Relaxed surfaces of Li2KNbS4 (I-42m)

Miller indices refer to the conventional cell with roughly a = 6.8 Å, c = 8.1 Å. A slab's termination, or an adsorbate's site, needn't be the most stable one. Unless it was free, the lattice is the bulk crystal's, which may come from another functional.

A (101) slab (6 K, 12 Li, 6 Nb and 24 S atoms), relaxed in r2SCAN+rVV10:
48
Lattice="6.6852 0 0 0 10.6769 0 0 0 31.1976" pbc="T T F"
K 6.561 0.244 7.911
S 1.173 3.057 8.45
S 4.805 8.457 8.554
Li 6.512 6.912 9.361
Li 2.884 2.064 9.956
S 2.011 10.418 10.157
Nb 6.645 3.247 10.333
S 5.309 5.081 10.252
Nb 3.395 8.596 10.331
S 5.273 1.417 10.546
S 2.03 6.771 10.472
Li 6.671 10.166 11.637
Li 3.344 4.973 11.714
S 1.495 3.293 12.067
S 4.657 8.752 12.245
K 0.063 6.512 12.978
K 3.456 1.059 13.115
S 1.337 9.521 13.727
S 4.786 4.19 13.755
Li 0.149 2.747 14.203
Li 3.383 8.113 14.317
S 2.079 6.219 15.352
S 5.485 0.947 15.451
Nb 3.431 4.389 15.579
Nb 0.088 9.746 15.619
S 2.143 2.511 15.747
S 5.421 7.916 15.846
Li 0.041 6.022 16.881
Li 3.492 0.711 16.995
S 1.443 9.945 17.442
S 4.679 4.614 17.47
K 0.113 2.399 18.083
K 3.406 7.623 18.22
S 1.315 5.382 18.953
S 4.838 0.165 19.131
Li 0.001 9.161 19.483
Li 3.328 3.969 19.561
S 1.93 2.041 20.652
S 5.373 7.363 20.726
Nb 3.302 0.211 20.865
Nb 0.053 5.539 20.867
S 1.966 9.054 20.946
S 5.354 3.717 21.041
Li 6.226 1.394 21.242
Li 3.17 7.223 21.837
S 1.463 5.678 22.644
S 4.515 0.401 22.748
K 3.218 3.214 23.287

A (100) slab (4 K, 8 Li, 4 Nb and 16 S atoms), relaxed in r2SCAN+rVV10 with the first 12 atoms held:
32
Lattice="6.6852 0 0 0 8.3249 0 0 0 28.2228" pbc="T T F"
K 0 0 12.44
Li 3.343 2.081 12.44
Nb 0 4.162 12.44
Li 3.343 6.244 12.44
S 5.368 2.846 13.758
S 1.317 5.479 13.758
S 2.025 1.317 14.465
S 4.66 7.008 14.465
Nb 3.343 0 15.783
Li 0 2.081 15.783
K 3.343 4.162 15.783
Li 0 6.244 15.783
S 2.08 1.368 7.717
S 4.605 6.957 7.717
K 3.343 4.162 8.902
Nb 3.343 0 8.986
Li 0.344 1.602 9.371
Li 6.341 6.723 9.371
S 4.763 1.278 10.31
S 1.922 7.047 10.31
S 1.393 2.89 11.147
S 5.293 5.434 11.147
S 4.735 1.272 17.075
S 1.95 7.053 17.075
S 1.421 2.884 17.913
S 5.264 5.441 17.913
Li 3.687 2.56 18.852
Li 2.998 5.765 18.852
Nb 0 4.162 19.237
K 0 0 19.32
S 5.423 2.794 20.506
S 1.262 5.53 20.506

A (001) slab (3 K, 6 Li, 3 Nb and 12 S atoms), relaxed in r2SCAN+rVV10:
24
Lattice="6.6852 0 0 0 6.6852 0 0 0 28.0474" pbc="T T F"
S 4.727 2.085 8.513
S 1.959 4.6 8.513
Li 0 3.343 9.197
Nb 3.343 3.343 9.772
K 0 0 9.859
S 1.932 2.058 11.092
S 4.753 4.627 11.092
Li 3.343 0 11.753
Li 0 3.343 12.173
S 5.349 1.31 12.715
S 1.336 5.376 12.715
Nb 0 0 14.024
K 3.343 3.343 14.024
S 1.336 1.31 15.333
S 5.349 5.376 15.333
Li 0 3.343 15.874
Li 3.343 0 16.294
S 4.753 2.058 16.956
S 1.932 4.627 16.956
K 0 0 18.188
Nb 3.343 3.343 18.275
Li 0 3.343 18.851
S 1.959 2.085 19.534
S 4.727 4.6 19.534

A (112) slab (4 K, 8 Li, 4 Nb and 16 S atoms), relaxed in r2SCAN+rVV10 with the first 12 atoms held:
32
Lattice="6.2986 0 0 0 9.4543 0 0 0 28.1397" pbc="T T F"
K 1.594 0 11.892
Li 4.743 2.364 11.892
Nb 1.594 4.727 11.892
Li 4.743 7.091 11.892
S 6.012 1.863 14.028
S 6.012 7.591 14.028
S 2.122 4.727 14.112
S 2.873 0 14.773
Nb 5.142 0 15.016
Li 1.992 2.364 15.016
K 5.142 4.727 15.016
Li 1.992 7.091 15.016
S 5.406 1.937 8.009
S 5.406 7.517 8.009
S 2.324 0 8.405
Nb 4.553 0 8.845
K 4.224 4.727 8.775
Li 1.235 1.965 8.954
Li 1.235 7.489 8.954
S 2.455 2.883 10.852
S 2.455 6.571 10.852
S 4.859 0 11.131
S 5.628 4.727 11.637
S 3.143 2.814 17.074
S 3.143 6.64 17.074
S 5.713 0 17.274
Li 5.375 2.511 17.793
Li 5.375 6.943 17.793
S 0.011 4.727 17.939
K 2.501 0 18.128
Nb 2.314 4.727 18.111
S 2.911 4.727 20.202

A (101) slab (8 K, 16 Li, 8 Nb and 32 S atoms), relaxed in r2SCAN+rVV10 with the first 22 atoms held:
64
Lattice="6.6852 0 0 0 10.6769 0 0 0 36.4102" pbc="T T F"
S 5.368 0.911 15.396
S 2.025 6.25 15.396
Nb 3.343 4.398 15.599
Nb 0 9.737 15.599
S 2.025 2.547 15.802
S 5.368 7.885 15.802
Li 3.343 0.682 16.902
Li 0 6.021 16.902
S 4.66 4.6 17.451
S 1.317 9.938 17.451
K 0 2.305 18.205
K 3.343 7.644 18.205
S 4.66 0.011 18.96
S 1.317 5.349 18.96
Li 3.343 3.928 19.508
Li 0 9.266 19.508
S 2.025 2.064 20.609
S 5.368 7.402 20.609
Nb 3.343 0.212 20.811
Nb 0 5.551 20.811
S 5.368 3.699 21.014
S 2.025 9.038 21.014
K 6.473 0.253 7.921
S 1.082 3.076 8.46
S 4.684 8.473 8.53
Li 6.394 6.957 9.389
Li 2.796 2.083 9.947
S 5.203 5.097 10.248
S 1.923 10.444 10.17
Nb 6.543 3.267 10.337
Nb 3.3 8.612 10.325
S 5.178 1.431 10.545
S 1.924 6.796 10.476
Li 3.236 4.991 11.704
Li 6.595 10.187 11.66
S 1.379 3.322 12.084
S 4.592 8.752 12.22
K 6.671 6.494 12.999
K 3.339 1.085 13.094
S 4.656 4.185 13.748
S 1.282 9.517 13.729
Li 0.03 2.756 14.233
Li 3.329 8.115 14.295
Li 6.671 1.834 22.115
Li 3.372 7.193 22.177
S 4.625 0.432 22.681
S 1.313 5.764 22.663
K 6.682 8.864 23.316
K 3.328 3.455 23.411
S 1.25 1.197 24.19
S 4.721 6.627 24.326
Li 6.578 4.958 24.706
Li 3.253 10.439 24.751
S 5.267 3.153 25.934
S 1.835 8.518 25.866
Nb 6.643 1.336 26.085
Nb 3.2 6.682 26.073
S 1.861 4.851 26.162
S 5.265 10.182 26.241
Li 6.139 7.866 26.463
Li 3.051 2.992 27.021
S 1.342 1.476 27.88
S 4.425 6.873 27.951
K 3.131 9.696 28.489

A (100) slab (6 K, 12 Li, 6 Nb and 24 S atoms), relaxed in r2SCAN+rVV10 with the first 16 atoms held:
48
Lattice="6.6852 0 0 0 8.3249 0 0 0 34.908" pbc="T T F"
S 2.025 1.317 14.465
S 4.66 7.008 14.465
Nb 3.343 0 15.783
Li 0 2.081 15.783
K 3.343 4.162 15.783
Li 0 6.244 15.783
S 4.66 1.317 17.1
S 2.025 7.008 17.1
S 1.317 2.846 17.808
S 5.368 5.479 17.808
K 0 0 19.125
Li 3.343 2.081 19.125
Nb 0 4.162 19.125
Li 3.343 6.244 19.125
S 5.368 2.846 20.443
S 1.317 5.479 20.443
S 2.167 1.443 7.681
S 4.519 6.882 7.681
Nb 3.343 0 8.939
K 3.343 4.162 8.872
Li 0.523 1.456 9.465
Li 6.162 6.869 9.465
S 4.874 1.126 10.281
S 1.811 7.199 10.281
S 1.45 2.936 11.163
S 5.235 5.389 11.163
Li 3.462 2.03 12.345
Li 3.223 6.295 12.345
Nb 0 4.162 12.438
K 0 0 12.579
S 5.411 2.8 13.751
S 1.275 5.525 13.751
S 2.068 1.362 21.157
S 4.617 6.963 21.157
K 3.343 4.162 22.329
Nb 3.343 0 22.47
Li 0.12 2.132 22.563
Li 6.566 6.193 22.563
S 4.792 1.227 23.745
S 1.893 7.098 23.745
S 1.531 3.036 24.627
S 5.154 5.289 24.627
Li 3.866 2.707 25.443
Li 2.819 5.618 25.443
K 0 0 26.036
Nb 0 4.162 25.969
S 5.509 2.72 27.227
S 1.176 5.605 27.227
